Relaxed structures: R3m GeTe(11-20) on I-42d CuInSe2(101)

3 cells of GeTe(11-20) on 2 of CuInSe2(101), with [2-201] along [010]; the film is strained by +1.3% and −4.7% in the plane and −0.2% along its normal. The learned potential PET-MAD placed the film on the substrate, for up to three pairs of terminations. DFT then relaxed up to 6 Å on each side of the interface, with the rest of the substrate held and the rest of the film rigid, and the same atoms of each slab alone.

The interface (20 Cu, 33 Ge, 20 In, 40 Se and 33 Te atoms), relaxed in r2SCAN+rVV10:
146
Lattice="5.7861 0 0 0 12.9748 0 0 0 61.44" pbc="T T F"
Se 1.609 2.059 6.696
Se 4.502 8.546 6.696
Cu 0.001 0.68 7.469
Cu 2.894 7.167 7.469
Cu 0.295 3.376 8.064
Cu 3.188 9.863 8.064
Se 1.304 5.729 8.243
Se 4.197 12.217 8.243
In 2.775 1.387 8.887
In 5.669 7.874 8.887
Se 4.431 3.284 9.702
Se 1.538 9.772 9.702
In 2.871 5.309 10.291
In 5.764 11.796 10.291
Se 1.455 0.802 11.093
Se 4.348 7.289 11.093
Cu 0 2.654 11.585
Cu 2.893 9.141 11.585
Se 1.272 4.598 12.233
Se 4.165 11.085 12.233
Cu 2.893 0.055 12.88
Cu 0 6.542 12.88
Se 4.34 1.922 13.371
Se 1.446 8.409 13.371
In 2.893 3.944 14.175
In 0 10.431 14.175
Se 4.514 5.888 14.822
Se 1.621 12.376 14.822
In 0 1.345 15.47
In 2.893 7.833 15.47
Se 1.446 3.368 16.273
Se 4.34 9.855 16.273
Cu 0 5.234 16.764
Cu 2.893 11.721 16.764
Se 4.165 0.691 17.412
Se 1.272 7.178 17.412
Cu 2.893 2.635 18.059
Cu 0 9.123 18.059
Se 4.34 4.502 18.55
Se 1.446 10.989 18.55
In 0 0.037 19.354
In 2.893 6.524 19.354
Se 1.621 1.981 20.001
Se 4.514 8.469 20.001
In 0 3.926 20.648
In 2.893 10.413 20.648
Se 1.446 5.948 21.452
Se 4.34 12.435 21.452
Cu 2.893 1.327 21.943
Cu 0 7.814 21.943
Se 4.165 3.271 22.59
Se 1.272 9.759 22.59
Cu 2.893 5.216 23.238
Cu 0 11.703 23.238
Se 1.446 0.595 23.729
Se 4.34 7.082 23.729
In 0 2.617 24.533
In 2.893 9.104 24.533
Se 1.621 4.561 25.18
Se 4.514 11.049 25.18
In 2.893 0.018 25.827
In 0 6.506 25.827
Se 4.324 2.041 26.619
Se 1.456 8.531 26.626
Cu 0.041 10.417 27.11
Cu 2.833 3.865 27.159
Se 4.127 5.847 27.689
Se 1.278 12.357 27.808
Cu 2.987 7.851 28.372
Cu 5.678 1.298 28.454
Se 1.431 3.086 28.945
Se 4.403 9.699 28.92
In 0.014 5.147 29.545
In 2.974 11.772 29.715
Se 1.576 7.168 30.204
Se 4.516 0.708 30.448
In 5.653 9.015 31.106
In 2.571 2.338 31.302
Se 4.085 4.699 31.432
Se 1.97 10.438 31.779
Ge 2.503 6.27 32.508
Te 4.729 7.789 33.458
Te 4.818 12.009 33.814
Ge 1.798 11.797 33.907
Ge 1.999 3.01 33.952
Te 5.064 3.022 34.112
Ge 4.692 9.763 35.485
Te 1.925 9.735 35.829
Ge 4.918 0.855 35.856
Te 2.121 1.109 36.01
Ge 5.048 5 36.007
Te 2.196 5.414 35.956
Ge 2.014 11.564 37.942
Ge 2.13 3.094 37.976
Ge 2.081 7.248 38.016
Te 5.044 7.594 38.038
Te 5.077 3.201 38.117
Te 5.015 11.839 38.091
Ge 5.001 0.79 40.119
Te 2.196 1.071 40.122
Ge 5.001 5.115 40.119
Te 2.196 5.396 40.122
Ge 5.001 9.44 40.119
Te 2.196 9.721 40.122
Ge 2.108 2.953 42.203
Te 5.089 3.234 42.206
Ge 2.108 7.278 42.203
Te 5.089 7.559 42.206
Ge 2.108 11.602 42.203
Te 5.089 11.884 42.206
Ge 5.001 0.79 44.288
Te 2.196 1.071 44.291
Ge 5.001 5.115 44.288
Te 2.196 5.396 44.291
Ge 5.001 9.44 44.288
Te 2.196 9.721 44.291
Ge 2.108 2.953 46.373
Te 5.089 3.234 46.375
Ge 2.108 7.278 46.373
Te 5.089 7.559 46.375
Ge 2.108 11.602 46.373
Te 5.089 11.884 46.375
Ge 5.001 0.79 48.457
Te 2.196 1.071 48.46
Ge 5.001 5.115 48.457
Te 2.196 5.396 48.46
Ge 5.001 9.44 48.457
Te 2.196 9.721 48.46
Ge 2.037 3.06 50.4
Ge 2.037 7.385 50.4
Ge 2.037 11.71 50.4
Te 5.091 3.26 50.537
Te 5.091 7.585 50.537
Te 5.091 11.91 50.537
Te 2.219 1.121 52.584
Te 2.219 5.446 52.584
Te 2.219 9.771 52.584
Ge 5.048 0.983 52.884
Ge 5.048 5.308 52.884
Ge 5.048 9.633 52.884
Ge 2.038 3.235 54.38
Ge 2.038 7.56 54.38
Ge 2.038 11.885 54.38
Te 5.141 3.261 54.774
Te 5.141 7.586 54.774
Te 5.141 11.911 54.774

The strained slab of R3m GeTe(11-20) alone (33 Ge and 33 Te atoms), relaxed in r2SCAN+rVV10:
66
Lattice="5.7861 0 0 0 12.9748 0 0 0 34.56" pbc="T T F"
Te 5.132 3.279 6.804
Te 5.131 7.603 6.804
Te 5.13 11.928 6.804
Ge 1.989 3.286 7.145
Ge 1.988 7.609 7.146
Ge 1.987 11.935 7.146
Ge 5.014 1.002 8.689
Ge 5.014 5.326 8.689
Ge 5.013 9.651 8.689
Te 2.204 1.159 8.942
Te 2.205 5.483 8.943
Te 2.204 9.808 8.942
Te 5.074 3.278 11.001
Te 5.073 7.603 11.001
Te 5.074 11.928 11.001
Ge 2.005 3.066 11.156
Ge 2.004 7.39 11.156
Ge 2.005 11.715 11.156
Ge 4.986 0.803 13.098
Te 2.18 1.084 13.101
Ge 4.986 5.128 13.098
Te 2.18 5.409 13.101
Ge 4.986 9.453 13.098
Te 2.18 9.734 13.101
Ge 2.093 2.966 15.183
Te 5.074 3.247 15.185
Ge 2.093 7.291 15.183
Te 5.074 7.572 15.185
Ge 2.093 11.616 15.183
Te 5.074 11.897 15.185
Ge 4.986 0.803 17.267
Te 2.18 1.084 17.27
Ge 4.986 5.128 17.267
Te 2.18 5.409 17.27
Ge 4.986 9.453 17.267
Te 2.18 9.734 17.27
Ge 2.093 2.966 19.352
Te 5.074 3.247 19.355
Ge 2.093 7.291 19.352
Te 5.074 7.572 19.355
Ge 2.093 11.616 19.352
Te 5.074 11.897 19.355
Ge 4.986 0.803 21.437
Te 2.18 1.084 21.439
Ge 4.986 5.128 21.437
Te 2.18 5.409 21.439
Ge 4.986 9.453 21.437
Te 2.18 9.734 21.439
Ge 2.022 3.073 23.379
Ge 2.022 7.398 23.379
Ge 2.022 11.723 23.379
Te 5.075 3.273 23.516
Te 5.075 7.598 23.516
Te 5.075 11.923 23.516
Te 2.203 1.134 25.563
Te 2.203 5.459 25.563
Te 2.203 9.784 25.563
Ge 5.032 0.996 25.863
Ge 5.032 5.321 25.863
Ge 5.032 9.646 25.863
Ge 2.022 3.248 27.359
Ge 2.022 7.573 27.359
Ge 2.022 11.898 27.359
Te 5.125 3.274 27.753
Te 5.125 7.599 27.753
Te 5.125 11.924 27.753

The interface (20 Cu, 33 Ge, 20 In, 40 Se and 33 Te atoms), relaxed in r2SCAN+rVV10:
146
Lattice="5.7861 0 0 0 12.9748 0 0 0 61.44" pbc="T T F"
Se 1.385 5.8 6.832
Se 4.278 12.288 6.832
Se 4.601 3.359 8
Se 1.708 9.846 8
In 3.33 1.174 8.208
In 0.437 7.661 8.208
In 2.916 5.156 8.774
In 0.023 11.643 8.774
Se 1.32 0.78 9.735
Se 4.214 7.267 9.735
Cu 5.642 2.715 10.057
Cu 2.749 9.202 10.057
Se 1.292 4.567 10.769
Se 4.185 11.055 10.769
Cu 2.911 0.029 11.398
Cu 0.018 6.517 11.398
Se 4.328 1.921 11.926
Se 1.435 8.408 11.926
In 2.893 3.944 12.721
In 0 10.431 12.721
Se 4.514 5.888 13.368
Se 1.621 12.376 13.368
In 0 1.345 14.015
In 2.893 7.833 14.015
Se 1.446 3.368 14.819
Se 4.34 9.855 14.819
Cu 0 5.234 15.31
Cu 2.893 11.721 15.31
Se 4.165 0.691 15.957
Se 1.272 7.178 15.957
Cu 2.893 2.635 16.605
Cu 0 9.123 16.605
Se 4.34 4.502 17.096
Se 1.446 10.989 17.096
In 0 0.037 17.899
In 2.893 6.524 17.899
Se 1.621 1.981 18.547
Se 4.514 8.469 18.547
In 0 3.926 19.194
In 2.893 10.413 19.194
Se 1.446 5.948 19.998
Se 4.34 12.435 19.998
Cu 2.893 1.327 20.489
Cu 0 7.814 20.489
Se 4.165 3.271 21.136
Se 1.272 9.759 21.136
Cu 2.893 5.216 21.784
Cu 0 11.703 21.784
Se 1.446 0.595 22.274
Se 4.34 7.082 22.274
In 0 2.617 23.078
In 2.893 9.104 23.078
Se 1.621 4.561 23.726
Se 4.514 11.049 23.726
In 2.893 0.018 24.373
In 0 6.506 24.373
Se 4.34 2.041 25.177
Se 1.446 8.528 25.177
Cu 2.893 3.907 25.668
Cu 0 10.395 25.668
Se 4.165 5.851 26.315
Se 1.272 12.339 26.315
Cu 0.007 1.317 26.982
Cu 2.891 7.797 26.961
Se 4.338 9.663 27.417
Se 1.486 3.167 27.47
In 0.015 5.173 28.234
In 2.906 11.675 28.223
Se 4.519 0.622 28.925
Se 1.544 7.181 28.861
In 2.947 2.6 29.596
In 5.689 9.104 29.592
Se 1.434 11.121 30.306
Se 4.358 4.7 30.384
Cu 3.218 6.773 30.424
Cu 5.647 12.848 30.929
Se 1.19 1.838 31.316
Se 4.231 8.503 31.589
Cu 0.272 4.064 31.972
Cu 2.893 10.426 32.053
Te 4.709 11.873 33.112
Ge 1.021 5.854 33.434
Ge 1.371 2.75 33.678
Te 4.223 2.567 33.803
Ge 1.362 10.93 33.862
Te 4.171 6.455 34.001
Ge 4.334 0.352 35.465
Te 1.525 0.102 35.713
Ge 4.145 4.395 35.804
Ge 4.237 8.515 35.796
Te 1.303 8.902 35.778
Te 1.294 4.665 35.962
Ge 1.363 10.853 37.775
Ge 1.354 2.119 37.937
Te 4.346 2.348 37.995
Ge 1.351 6.581 37.993
Te 4.285 6.774 37.961
Te 4.34 11.067 37.968
Te 1.469 0.257 40.006
Ge 4.274 4.3 40.003
Te 1.469 4.582 40.006
Ge 4.274 8.625 40.003
Te 1.469 8.906 40.006
Ge 4.274 12.95 40.003
Ge 1.381 2.138 42.088
Te 4.362 2.419 42.09
Ge 1.381 6.463 42.088
Te 4.362 6.744 42.09
Ge 1.381 10.788 42.088
Te 4.362 11.069 42.09
Te 1.469 0.257 44.175
Ge 4.274 4.3 44.172
Te 1.469 4.582 44.175
Ge 4.274 8.625 44.172
Te 1.469 8.906 44.175
Ge 4.274 12.95 44.172
Ge 1.381 2.138 46.257
Te 4.362 2.419 46.26
Ge 1.381 6.463 46.257
Te 4.362 6.744 46.26
Ge 1.381 10.788 46.257
Te 4.362 11.069 46.26
Te 1.469 0.257 48.344
Ge 4.274 4.3 48.342
Te 1.469 4.582 48.344
Ge 4.274 8.625 48.342
Te 1.469 8.906 48.344
Ge 4.274 12.95 48.342
Ge 1.31 2.245 50.284
Ge 1.31 6.57 50.284
Ge 1.31 10.895 50.284
Te 4.364 2.445 50.421
Te 4.364 6.77 50.421
Te 4.364 11.095 50.421
Te 1.492 0.307 52.468
Te 1.492 4.631 52.468
Te 1.492 8.956 52.468
Ge 4.321 0.168 52.768
Ge 4.321 4.493 52.768
Ge 4.321 8.818 52.768
Ge 1.311 2.421 54.264
Ge 1.311 6.745 54.264
Ge 1.311 11.07 54.264
Te 4.414 2.446 54.658
Te 4.414 6.771 54.658
Te 4.414 11.096 54.658
